Relaxed structures from a DFT study of these cases:
- an O vacancy with added H near the interface of amorphous HfO2 on amorphous InGaZnO4
- an O vacancy near the interface of amorphous HfO2 on amorphous InGaZnO4

They can include metastable forms and reference structures, such as a clean host or a free molecule. Learned potentials proposed many of the starting structures, and made any amorphous part.

A periodic cell (Ga20HHf40In20O159Zn20, charge +1), relaxed in HSE06:
260
Lattice="11 0 0 0 11 0 0 0 26.3517" pbc="T T T"
O 7.945 1.072 0.037
O 6.078 8.409 0.099
In 1.723 9.31 0.305
O 5.201 0.088 0.48
O 4.351 5.765 0.459
Ga 0.801 4.313 0.749
O 3.45 8.297 0.686
O 10.332 5.571 0.856
In 9.61 2.065 0.975
Zn 5.204 2.018 1.059
O 0.196 7.942 1.143
O 7.648 9.8 1.508
Zn 6.941 7.43 1.58
O 7.167 5.381 1.653
In 4.852 9.571 1.83
In 1.864 1.025 1.946
In 9.68 9.526 1.893
O 0.724 10.278 1.88
O 0.705 2.807 1.998
O 1.803 5.356 1.991
Zn 7.265 0.6 2.061
O 3.613 2.14 2.238
Ga 8.968 5.481 2.222
In 3.606 6.61 2.234
O 8.758 7.432 2.27
O 6.614 2.4 2.385
Ga 0.634 6.762 2.5
O 9.217 3.643 2.646
O 9.257 0.816 2.677
O 5.339 7.743 2.767
O 3.19 10.429 2.815
Zn 2.945 3.78 2.919
Zn 6.185 4.2 2.935
O 1.971 7.824 3.129
O 5.829 10.834 3.391
O 4.484 4.903 3.465
O 10.426 5.911 3.624
Ga 1.626 9.616 3.59
Zn 4.206 0.902 3.73
In 0.079 3.839 3.814
Zn 8.147 2.43 3.877
O 10.273 9.261 3.936
O 1.197 0.591 4.106
O 7.601 5.975 4.453
In 9.068 7.578 4.504
In 10.171 0.336 4.619
O 1.972 4.012 4.586
In 5.747 7.175 4.732
Ga 6.809 10.351 4.839
O 3.644 6.841 4.947
O 6.726 3.273 4.997
O 7.244 8.621 4.969
O 8.139 0.642 5.212
O 10.166 2.603 5.17
O 3.704 1.688 5.401
O 2.079 9.454 5.429
In 3.589 4.849 5.569
Ga 7.218 4.82 5.831
Zn 5.402 2.143 6.034
In 1.992 0.602 6.1
Ga 2.972 8.024 6.135
O 5.948 0.052 6.322
O 5.603 5.614 6.289
O 9.876 7.479 6.429
O 10.947 10.704 6.504
O 4.709 8.469 6.737
Zn 0.331 8.767 6.766
Ga 10.569 3.032 6.929
Ga 7.7 0.922 7.071
O 0.073 4.752 7.29
O 8.313 4.869 7.283
O 1.767 7.44 7.363
Ga 9.749 6.044 7.529
Ga 4.851 10.134 7.488
O 0.942 1.899 7.587
O 3.249 4.538 7.59
O 9.149 2.092 7.7
O 6.425 2.208 7.663
Zn 5.532 6.963 7.715
O 3.132 10.771 7.74
O 8.443 10.532 8.019
Zn 1.676 5.629 8.089
In 10.341 0.366 8.437
O 7.174 7.282 8.655
In 7.719 3.437 8.822
O 0.595 9.557 8.866
Zn 2.01 2.305 9.084
O 5.738 10.384 9.05
O 10.333 6.668 9.234
Ga 4.154 4.542 9.289
O 4.514 6.431 9.282
In 7.588 9.179 9.269
Ga 2.356 10.046 9.271
Zn 5.484 1.389 9.44
O 3.887 2.676 9.507
O 9.348 4.037 9.889
O 6.1 4.452 10.012
Ga 10.946 8.269 10.04
O 3.61 8.907 9.961
O 2.364 5.484 10.093
O 7.172 1.902 10.218
O 2.058 0.482 10.354
O 10.052 0.907 10.422
In 6.309 6.596 10.494
O 9.305 8.905 10.541
Ga 9.588 5.672 10.626
Ga 3.158 7.169 10.575
O 1.29 2.927 10.81
Ga 4.928 9.852 11.007
O 1.4 7.907 11.135
O 6.474 8.757 11.062
O 4.973 0.672 11.267
In 3.327 1.869 11.519
In 10.258 2.891 11.469
O 8.12 6.29 11.507
Zn 0.547 0.187 11.571
In 8.2 0.762 11.577
Ga 1.734 4.535 11.638
Zn 6.878 3.43 11.654
O 10.889 5.09 11.796
O 4.559 6.683 11.923
O 3.513 3.949 11.972
O 8.437 2.637 12.409
In 8.608 8.419 12.493
O 4.184 9.406 12.676
O 0.212 9.846 12.822
Ga 4.483 5.118 12.918
O 10.866 1.466 12.987
O 8.359 10.403 13.009
Ga 1.002 8.231 13.057
O 10.312 7.362 13.239
O 6.135 4.313 13.278
Zn 5.441 8.168 13.332
O 2.753 1.271 13.399
O 1.222 3.957 13.534
Zn 7.537 5.773 13.545
O 1.922 6.522 13.486
O 7.172 7.605 13.719
Hf 10.979 5.595 13.925
Zn 3.466 10.563 13.938
O 9.099 4.826 14.023
Zn 9.988 10.912 14.093
Hf 1.197 2.133 14.312
O 4.233 5.286 14.714
O 1.721 8.562 14.838
O 4.764 7.974 15.219
Hf 3.018 6.969 15.256
O 0.73 0.216 15.457
O 10.389 2.754 15.507
Hf 5.635 3.961 15.537
H 4.723 2.037 15.644
O 9.137 0.283 15.821
O 3.38 10.407 15.805
O 7.356 2.778 15.86
Hf 8.985 4.138 15.911
O 10.52 5.73 15.901
O 6.984 5.344 16.035
O 2.12 5.441 16.219
O 6.085 10.798 16.153
O 1.895 2.31 16.255
Hf 1.42 9.635 16.58
Hf 5.839 8.824 16.667
Hf 7.635 0.968 16.788
O 7.672 8.162 16.873
Hf 10.979 1.445 16.971
Hf 4.244 0.575 17.13
O 10.869 8.154 17.133
O 4.598 4.018 17.221
O 2.542 7.861 17.195
Hf 2.493 3.814 17.441
Hf 0.679 6.297 17.469
O 0.453 4.077 17.751
O 8.755 4.737 17.813
O 10.674 10.557 17.863
Hf 7.111 6.13 17.983
O 5.304 7.389 18.003
O 5.958 1.451 18.143
O 9.242 1.968 18.07
Hf 9.207 8.868 18.061
O 2.458 10.687 18.076
O 4.952 9.928 18.335
O 3.396 2.177 18.474
O 8.002 10.615 18.486
O 2.391 5.389 18.819
O 0.67 1.741 18.927
Hf 3.62 8.358 19.046
O 8.364 7.266 19.135
Hf 5.251 3.167 19.198
Hf 10.068 3.736 19.187
O 6.206 4.908 19.164
O 10.695 6.028 19.292
Hf 9.862 0.435 19.633
O 1.659 7.853 19.734
Hf 2.472 0.821 19.852
Hf 6.429 0.333 19.983
O 9.992 9.18 19.952
O 6.887 2.405 20.281
O 8.716 4.701 20.398
O 4.603 1.269 20.479
Hf 1.413 5.82 20.471
O 3.066 9.899 20.52
O 9.737 2.222 20.683
O 4.268 7.472 20.695
O 0.605 0.137 20.813
O 0.472 4.069 20.799
O 4.339 3.907 20.851
Hf 9.278 6.561 20.869
O 8.229 0.136 20.964
Hf 0.754 9.096 21.106
O 2.293 2.099 21.474
O 6.044 9.895 21.451
Hf 7.644 3.597 21.731
O 0.114 7.058 21.756
O 7.994 7.75 21.85
Hf 0.361 2.296 21.922
Hf 4.562 5.725 21.859
O 2.485 5.931 22.144
O 6.503 5.265 22.151
Hf 4.187 9.252 22.284
Hf 4.172 2.345 22.379
Hf 8.022 9.693 22.386
O 2.117 8.705 22.608
O 10.125 9.482 22.636
O 8.891 5.461 22.789
O 4.063 0.225 22.857
O 6.23 2.498 22.924
O 5.076 7.413 23.136
O 8.866 2.796 23.168
O 4.123 4.282 23.311
O 0.591 0.832 23.494
O 0.459 3.414 23.583
Hf 7.253 6.697 23.554
Hf 1.503 7.025 23.555
O 8.555 0.076 24.006
O 7.29 8.743 24.087
O 3.266 2.085 24.335
Hf 9.701 4.392 24.342
Hf 10.438 10.405 24.426
Hf 7.447 1.915 24.492
O 3.985 9.281 24.508
O 6.146 0.322 24.585
O 0.06 6.028 24.592
O 2.924 6.396 24.76
Hf 4.146 0.243 24.917
O 5.88 5.858 24.884
O 0.639 8.622 24.935
Hf 1.212 2.041 25.036
O 8.507 6.355 25.18
Hf 3.94 4.377 25.29
O 8.132 3.636 25.408
Hf 4.59 7.443 25.355
Hf 7.294 10.017 25.786
O 5.443 3.15 25.879
O 10.67 3.283 25.95
Hf 10.129 7.26 25.89
O 9.311 9.234 25.904
O 10.839 0.752 25.968
O 2.2 3.687 26.05
O 2.398 0.358 26.15
Zn 6.768 4.731 26.237

A periodic cell (Ga20HHf40In20O159Zn20, charge +1), relaxed in HSE06:
260
Lattice="11 0 0 0 11 0 0 0 26.3517" pbc="T T T"
O 7.938 1.094 0.026
O 6.051 8.419 0.111
In 1.702 9.321 0.29
O 5.199 0.097 0.489
O 4.306 5.778 0.471
Ga 0.777 4.314 0.743
O 3.42 8.305 0.706
O 10.327 5.583 0.884
In 9.618 2.055 0.972
Zn 5.194 2.027 1.066
O 0.176 7.959 1.141
O 7.644 9.811 1.511
Zn 6.927 7.42 1.573
O 7.156 5.374 1.651
In 4.843 9.571 1.831
In 1.863 1.026 1.946
In 9.674 9.534 1.895
O 0.715 10.29 1.874
O 0.68 2.796 1.983
O 1.784 5.342 2.001
Zn 7.257 0.609 2.055
O 3.606 2.141 2.247
Ga 8.95 5.486 2.245
In 3.585 6.615 2.261
O 8.746 7.438 2.265
O 6.609 2.402 2.386
Ga 0.611 6.758 2.483
O 9.256 0.818 2.676
O 9.213 3.648 2.66
O 5.332 7.742 2.773
O 3.185 10.424 2.822
Zn 2.937 3.784 2.918
Zn 6.179 4.199 2.938
O 1.945 7.815 3.137
O 5.828 10.835 3.39
O 4.479 4.895 3.47
O 10.416 5.919 3.635
Ga 1.615 9.611 3.592
Zn 4.2 0.897 3.735
In 0.081 3.846 3.812
Zn 8.145 2.428 3.868
O 10.279 9.27 3.936
O 1.207 0.582 4.113
O 7.612 5.985 4.443
In 9.081 7.586 4.509
In 10.184 0.345 4.627
O 1.973 4.009 4.592
In 5.755 7.188 4.737
Ga 6.823 10.359 4.829
O 3.647 6.833 4.942
O 6.734 3.284 4.988
O 7.259 8.63 4.97
O 8.153 0.652 5.208
O 10.204 2.596 5.181
O 3.712 1.684 5.41
O 2.079 9.44 5.436
In 3.604 4.84 5.568
Ga 7.236 4.829 5.822
Zn 5.419 2.14 6.024
In 2.005 0.591 6.109
Ga 2.984 8.015 6.136
O 5.963 0.06 6.309
O 5.621 5.621 6.284
O 9.905 7.482 6.431
O 10.962 10.704 6.517
O 4.73 8.462 6.72
Zn 0.358 8.768 6.777
Ga 10.614 3.02 6.938
Ga 7.728 0.926 7.07
O 0.107 4.744 7.303
O 8.342 4.882 7.269
O 1.797 7.43 7.384
Ga 9.79 6.044 7.526
Ga 4.879 10.128 7.472
O 0.979 1.886 7.611
O 6.454 2.218 7.644
O 3.285 4.516 7.595
O 9.182 2.092 7.705
Zn 5.55 6.96 7.719
O 3.156 10.751 7.743
O 8.47 10.537 8.021
Zn 1.714 5.612 8.098
In 10.367 0.362 8.457
O 7.188 7.281 8.663
In 7.747 3.452 8.795
O 0.638 9.554 8.889
O 5.771 10.38 9.022
Zn 2.064 2.257 9.113
O 10.374 6.668 9.237
Ga 4.201 4.525 9.285
O 4.526 6.428 9.277
In 7.6 9.182 9.26
Ga 2.404 10.032 9.287
Zn 5.518 1.361 9.421
O 3.932 2.656 9.542
O 9.363 4.031 9.897
O 6.127 4.466 10.002
O 3.648 8.907 10.017
O 2.398 5.458 10.114
Ga 10.982 8.267 10.061
O 7.198 1.924 10.183
O 2.126 0.465 10.381
O 10.075 0.886 10.449
In 6.322 6.613 10.507
O 9.331 8.902 10.534
Ga 9.621 5.668 10.617
Ga 3.181 7.157 10.586
O 1.294 2.881 10.807
O 6.512 8.761 11.069
Ga 4.95 9.823 11.11
O 1.426 7.905 11.181
O 5.087 0.644 11.277
In 8.169 0.757 11.541
In 10.265 2.871 11.474
O 8.152 6.281 11.5
Zn 0.611 0.217 11.606
In 3.427 1.798 11.575
Zn 6.917 3.448 11.627
Ga 1.771 4.461 11.611
O 10.924 5.084 11.789
O 4.559 6.683 11.912
O 3.558 3.894 12.012
O 8.442 2.615 12.409
In 8.636 8.443 12.482
O 4.235 9.415 12.779
Ga 4.51 5.131 12.899
O 0.2 9.877 12.857
O 10.929 1.504 13.017
O 8.352 10.425 12.997
Ga 1.029 8.282 13.106
O 6.185 4.361 13.244
O 10.342 7.379 13.235
O 2.741 1.095 13.378
O 1.306 3.98 13.504
Zn 7.633 5.789 13.515
Zn 5.501 8.227 13.48
O 1.898 6.601 13.637
O 7.221 7.605 13.708
Hf 0.024 5.602 13.888
Zn 9.962 0.01 14.025
O 9.147 4.802 14.059
Zn 3.27 10.33 14.15
Hf 1.329 2.159 14.314
O 4.329 5.413 14.699
O 1.951 8.783 14.8
H 5.062 2.181 15.054
Hf 3.061 6.95 15.326
O 4.732 8.122 15.321
Hf 5.776 4.08 15.444
O 10.63 2.831 15.526
O 0.885 0.302 15.568
O 9.2 0.416 15.785
O 7.486 2.887 15.871
O 10.573 5.819 15.87
O 2.573 2.383 15.979
Hf 9.147 4.212 15.981
O 7.039 5.481 16.008
O 6.107 0.007 16.062
O 3.499 10.586 16.109
O 2.165 5.373 16.292
Hf 4.358 1.288 16.635
Hf 1.426 9.629 16.688
Hf 7.657 1.065 16.782
Hf 5.708 9.094 16.78
Hf 10.859 1.378 16.936
O 7.533 8.323 16.902
O 4.684 3.713 17.062
O 10.851 8.182 17.109
O 2.448 7.787 17.189
Hf 0.728 6.318 17.474
Hf 2.305 3.644 17.554
O 0.31 4.147 17.689
O 8.685 4.81 17.832
Hf 7 6.28 17.92
O 10.61 10.573 17.896
O 5.178 7.482 17.971
Hf 9.171 8.866 18.038
O 5.979 1.527 18.064
O 9.244 2.009 18.086
O 3.508 2.12 18.441
O 2.328 10.201 18.371
O 8.001 10.645 18.425
O 1.099 1.868 18.484
O 5.112 9.96 18.642
O 2.376 5.271 18.87
O 6.093 5.016 19.061
O 8.317 7.296 19.105
Hf 3.559 8.455 19.087
Hf 5.293 3.216 19.173
Hf 9.961 3.834 19.205
O 10.666 6.046 19.291
Hf 9.687 0.38 19.67
Hf 2.551 0.762 19.75
O 1.633 7.82 19.764
Hf 6.256 0.222 19.908
O 9.946 9.152 19.951
O 6.887 2.485 20.238
O 8.663 4.759 20.438
O 4.604 1.257 20.485
Hf 1.377 5.815 20.482
O 0.569 0.203 20.645
O 9.812 2.19 20.572
O 4.208 7.516 20.743
O 3.024 9.911 20.673
O 0.434 4.053 20.768
O 8.117 0.113 20.924
O 4.359 3.914 20.851
Hf 9.242 6.637 20.87
Hf 0.765 9.144 21.084
O 2.295 2.063 21.385
O 5.992 9.888 21.512
Hf 7.538 3.642 21.741
O 0.073 7.076 21.762
Hf 0.384 2.254 21.87
Hf 4.508 5.753 21.859
O 7.94 7.78 21.858
O 6.449 5.315 22.16
O 2.434 5.921 22.158
Hf 4.149 9.253 22.343
Hf 4.141 2.352 22.37
Hf 7.947 9.715 22.401
O 2.047 8.717 22.644
O 10.097 9.54 22.583
O 8.846 5.512 22.813
O 4.051 0.25 22.887
O 6.188 2.509 22.927
O 8.831 2.8 23.09
O 5.032 7.416 23.178
O 4.083 4.291 23.307
O 0.596 0.817 23.456
O 0.433 3.391 23.543
Hf 7.208 6.717 23.583
Hf 1.448 7.029 23.558
O 8.537 0.092 23.989
O 7.254 8.761 24.101
O 3.232 2.106 24.328
Hf 9.688 4.376 24.285
Hf 10.422 10.4 24.398
Hf 7.442 1.907 24.465
O 3.941 9.303 24.549
O 6.134 0.331 24.589
O 0.005 6.025 24.595
O 2.878 6.412 24.767
Hf 4.129 0.271 24.931
O 5.837 5.855 24.902
O 0.595 8.621 24.933
Hf 1.188 2.051 25.013
O 8.442 6.398 25.224
O 8.102 3.651 25.336
Hf 3.915 4.387 25.288
Hf 4.544 7.444 25.382
Hf 7.273 10.028 25.8
O 10.819 0.757 25.928
O 5.409 3.162 25.89
O 10.638 3.297 25.931
Hf 10.087 7.26 25.904
O 9.287 9.249 25.892
O 2.168 3.693 26.038
O 2.378 0.378 26.156
Zn 6.763 4.727 26.23

A periodic cell (Ga20Hf40In20O160Zn20), relaxed in r2SCAN:
260
Lattice="11 0 0 0 11 0 0 0 26.3517" pbc="T T T"
O 7.927 1.061 0.035
O 6.104 8.385 0.06
In 1.749 9.285 0.273
O 4.43 5.723 0.424
O 5.193 0.092 0.476
Ga 0.818 4.341 0.719
O 3.492 8.263 0.672
O 10.288 5.543 0.785
Zn 5.264 2.045 1.045
In 9.565 2.15 0.961
O 0.263 7.899 1.087
O 7.604 9.804 1.5
Zn 6.999 7.52 1.596
O 7.184 5.444 1.669
O 0.743 10.273 1.826
In 1.864 1.042 1.931
O 1.839 5.387 1.929
In 4.868 9.592 1.867
In 9.688 9.578 1.87
O 0.704 2.838 1.964
Zn 7.299 0.607 2.113
O 3.647 2.158 2.172
Ga 8.995 5.51 2.216
O 8.827 7.482 2.216
In 3.673 6.6 2.25
O 6.669 2.428 2.355
Ga 0.7 6.789 2.5
O 9.299 0.769 2.609
O 9.212 3.653 2.657
O 5.4 7.766 2.767
O 3.199 10.455 2.822
Zn 2.947 3.778 2.877
Zn 6.245 4.22 2.946
O 2.03 7.851 3.116
O 4.515 4.884 3.393
O 5.842 10.88 3.408
O 10.46 5.94 3.587
Ga 1.604 9.628 3.586
Zn 4.223 0.958 3.725
In 0.1 3.852 3.814
Zn 8.147 2.495 3.945
O 10.386 9.272 3.91
O 1.214 0.628 4.063
O 2.002 4.06 4.543
O 7.698 6.002 4.489
In 9.151 7.612 4.508
In 10.176 0.376 4.59
In 5.836 7.247 4.76
O 3.721 6.842 4.902
O 7.341 8.707 4.944
Ga 6.824 10.425 4.876
O 6.71 3.336 5.019
O 8.141 0.752 5.202
O 10.165 2.622 5.178
O 3.72 1.766 5.377
O 2.073 9.441 5.43
In 3.723 4.804 5.497
Ga 7.28 4.851 5.888
In 2.013 0.652 6.075
Zn 5.368 2.235 6.138
Ga 3.039 8.02 6.1
O 5.68 5.684 6.308
O 5.962 0.135 6.359
O 9.945 7.519 6.458
O 10.953 10.752 6.452
O 4.778 8.531 6.701
Zn 0.424 8.804 6.696
Ga 10.627 3.036 6.932
Ga 7.703 1.033 7.089
O 0.11 4.762 7.29
O 8.336 4.896 7.398
O 1.856 7.409 7.351
O 3.355 4.429 7.514
Ga 9.784 6.06 7.521
Ga 4.865 10.192 7.509
O 0.997 1.921 7.6
Zn 5.621 7.044 7.708
O 3.129 10.773 7.698
O 9.176 2.188 7.774
O 6.439 2.293 7.753
Zn 1.791 5.56 7.935
O 8.418 10.591 7.987
In 10.365 0.376 8.393
O 7.199 7.345 8.737
O 0.603 9.532 8.74
In 7.814 3.483 8.976
Zn 2.086 2.219 9.134
O 5.68 10.484 9.134
Ga 4.257 4.538 9.179
O 4.545 6.457 9.203
Ga 2.353 10.026 9.229
O 10.25 6.55 9.282
In 7.559 9.272 9.304
Zn 5.482 1.46 9.534
O 3.93 2.732 9.657
Ga 10.854 8.247 9.826
O 6.091 4.482 10.022
O 2.433 5.392 9.951
O 3.619 8.919 9.964
O 2.202 0.484 10.29
O 10.082 0.807 10.369
O 7.182 1.985 10.365
Ga 3.196 7.131 10.426
O 9.112 3.934 10.626
In 6.299 6.598 10.554
O 9.321 8.943 10.555
Ga 9.648 5.675 10.811
O 1.341 7.757 10.844
O 1.31 2.783 10.89
Ga 4.878 9.931 11.047
O 6.459 8.83 11.146
In 8.341 0.641 11.442
Ga 1.659 4.483 11.377
Zn 0.648 0.734 11.502
O 4.992 0.767 11.456
O 8.148 6.38 11.604
In 3.32 1.968 11.708
Zn 6.586 3.3 11.749
O 4.476 6.708 11.874
O 0.08 5.274 11.976
O 3.213 4.046 12.357
In 8.449 8.363 12.448
In 9.672 3.27 12.564
Ga 0.907 8.17 12.588
O 4.09 9.452 12.692
O 0.726 9.957 12.652
O 7.732 2.092 12.998
Ga 4.398 5.25 13.02
O 10.485 1.464 13.059
O 8.401 10.368 13.075
O 2.093 1.131 13.194
O 6.1 4.524 13.185
O 10.307 7.544 13.302
Zn 5.389 8.34 13.43
Zn 2.62 10.308 13.508
O 1.958 6.984 13.551
Zn 7.52 5.832 13.736
O 7.07 7.675 13.811
Zn 10.199 10.544 13.754
O 9.189 4.749 13.947
O 0.774 3.861 14.034
Hf 0.203 5.807 14.162
Hf 0.897 1.999 14.572
O 5.148 2.409 14.638
Hf 6.911 1.244 14.688
O 3.846 1.805 14.793
O 4.304 5.615 14.866
O 2.152 9.253 15.104
Hf 3.043 7.344 15.315
O 4.806 8.327 15.386
O 0.084 10.987 15.472
O 10.014 2.426 15.596
O 8.1 0.049 15.705
O 7.312 2.906 15.723
Hf 5.555 4.21 15.77
O 7.206 5.506 15.812
O 1.655 5.883 15.758
O 5.458 10.995 15.789
O 10.134 5.998 15.894
Hf 9.054 4.21 16.033
O 1.885 1.879 16.339
Hf 9.556 0.832 16.703
Hf 5.99 9.188 16.728
Hf 4.018 1.176 16.772
Hf 1.214 9.734 16.811
O 4.089 3.326 16.886
O 7.711 8.18 16.869
O 10.831 8.23 17.184
O 2.494 7.92 17.262
O 0.045 4.152 17.362
Hf 0.554 6.296 17.381
Hf 7.111 6.279 17.733
Hf 1.923 3.328 17.759
O 5.333 7.438 17.831
O 2.678 10.723 17.845
O 5.865 4.675 17.904
O 8.588 4.73 17.878
O 5.68 1.385 18.041
O 10.625 10.627 17.978
Hf 9.145 8.801 18.237
O 9.299 1.978 18.345
O 2.112 5.251 18.532
O 8.114 10.548 18.485
O 5.266 9.811 18.564
O 3.325 2.14 18.697
Hf 3.713 8.303 18.945
Hf 5.202 3.109 19.022
O 0.875 2.334 19.135
Hf 10.058 3.761 19.198
O 8.248 7.203 19.174
O 10.663 6.069 19.265
O 1.592 7.971 19.674
Hf 6.317 0.235 19.786
Hf 9.727 0.489 19.768
Hf 2.61 0.722 19.917
O 6.844 2.488 20.108
O 9.921 9.112 20.064
O 3.923 6.838 20.255
O 8.656 4.681 20.375
Hf 1.547 5.996 20.359
O 4.638 1.165 20.539
O 3.248 9.799 20.472
O 0.661 0.12 20.612
O 4.441 3.899 20.741
O 9.728 2.27 20.841
O 0.448 4.28 20.833
Hf 9.309 6.513 20.89
O 8.106 0.183 20.951
Hf 0.692 9.11 21.146
O 6.016 9.828 21.428
O 2.382 2.052 21.472
Hf 7.647 3.495 21.684
O 0.151 7.077 21.734
O 8.032 7.766 21.831
Hf 0.482 2.487 21.85
Hf 4.52 5.655 21.857
O 6.518 5.229 22.053
O 2.426 5.84 22.157
Hf 4.202 9.331 22.345
Hf 4.232 2.317 22.367
Hf 7.963 9.715 22.383
O 2.144 8.697 22.569
O 10.114 9.548 22.598
O 8.928 5.489 22.766
O 4.042 0.238 22.89
O 6.232 2.462 22.869
O 5.032 7.427 22.921
O 8.764 2.862 23.292
O 4.115 4.227 23.27
O 0.581 0.886 23.422
Hf 7.267 6.686 23.469
Hf 1.508 7.002 23.537
O 0.468 3.481 23.557
O 8.515 0.068 24.001
O 7.217 8.732 24.046
O 3.3 2.1 24.341
Hf 9.669 4.425 24.396
Hf 10.416 10.461 24.404
O 4.002 9.28 24.526
O 6.125 0.341 24.574
Hf 7.354 2.006 24.595
O 0.057 6.054 24.586
O 2.958 6.373 24.727
O 5.863 5.855 24.773
O 0.624 8.649 24.887
Hf 4.134 0.265 24.969
Hf 1.203 2.049 24.996
O 8.486 6.347 25.133
Hf 3.968 4.343 25.263
Hf 4.607 7.439 25.355
O 8.173 3.66 25.592
O 5.541 3.092 25.763
Hf 7.279 10.032 25.769
O 10.824 0.782 25.926
O 10.709 3.292 25.903
Hf 10.117 7.285 25.883
O 9.292 9.248 25.886
O 2.226 3.699 26.02
O 2.382 0.368 26.125
Zn 6.778 4.862 26.238
